Relaxed crystal structures

Na3Co2O6 (Fdd2), relaxed in r2SCAN:
{"group": "Fdd2", "cell": {"a": 6.383, "b": 8.506, "c": 16.875}, "sites": [["Na", "8a", 0, 0, 0.076], ["Na", "8a", 0, 0, 0.7728], ["Na", "8a", 0, 0, 0.2462], ["Co", "8a", 0, 0, 0.5981], ["Co", "8a", 0, 0, 0.4245], ["O", "16b", 0.319, 0.0004, 0.0116], ["O", "16b", 0.4712, 0.7732, 0.1065], ["O", "16b", 0.4745, 0.2245, 0.9148]]}

CaCoO3 (Fdd2), relaxed in r2SCAN:
{"group": "Fdd2", "cell": {"a": 6.328, "b": 8.633, "c": 17.119}, "sites": [["Ca", "8a", 0, 0, 0.08], ["Ca", "8a", 0, 0, 0.756], ["Co", "8a", 0, 0, 0.5845], ["Co", "8a", 0, 0, 0.4117], ["O", "16b", 0.3098, -0.0061, -0.0001], ["O", "16b", 0.4756, 0.7703, 0.0947], ["O", "16b", 0.4682, 0.2247, 0.9049]]}

Na7Co4O12 (C2), relaxed in r2SCAN:
{"group": "C2", "cell": {"a": 6.313, "b": 17.223, "c": 5.281, "beta": 125.85}, "sites": [["Na", "2a", 0, 0.069, 0], ["Na", "2a", 0, 0.7691, 0], ["Na", "2a", 0, 0.2456, 0], ["Na", "2b", 0, 0.8334, 0.5], ["Na", "2b", 0, 0.6772, 0.5], ["Na", "2b", 0, 0.5089, 0.5], ["Na", "2b", 0, 0.9921, 0.5], ["Co", "2a", 0, 0.5908, 0], ["Co", "2a", 0, 0.4189, 0], ["Co", "2b", 0, 0.3414, 0.5], ["Co", "2b", 0, 0.1674, 0.5], ["O", "4c", 0.3167, 0.0051, -0.0008], ["O", "4c", 0.2444, 0.0985, 0.5442], ["O", "4c", 0.6951, 0.9085, 0.4464], ["O", "4c", 0.8091, 0.2541, 0.499], ["O", "4c", 0.1983, 0.3508, 0.9532], ["O", "4c", 0.7468, 0.1591, 0.043]]}

Na7Co4O12 (C2), relaxed in r2SCAN:
{"group": "C2", "cell": {"a": 6.274, "b": 17.431, "c": 5.309, "beta": 127.2}, "sites": [["Na", "2a", 0, 0.08, 0], ["Na", "2a", 0, 0.9205, 0], ["Na", "2a", 0, 0.7526, 0], ["Na", "2b", 0, 0.8184, 0.5], ["Na", "2b", 0, 0.6719, 0.5], ["Na", "2b", 0, 0.5019, 0.5], ["Na", "2b", 0, 0.9887, 0.5], ["Co", "2a", 0, 0.5791, 0], ["Co", "2a", 0, 0.406, 0], ["Co", "2b", 0, 0.33, 0.5], ["Co", "2b", 0, 0.1631, 0.5], ["O", "4c", 0.3109, -0.0056, 0.0018], ["O", "4c", 0.2538, 0.09, 0.5489], ["O", "4c", 0.704, 0.8987, 0.4585], ["O", "4c", 0.8195, 0.2451, 0.5115], ["O", "4c", 0.2033, 0.3405, 0.9561], ["O", "4c", 0.7446, 0.1494, 0.0555]]}
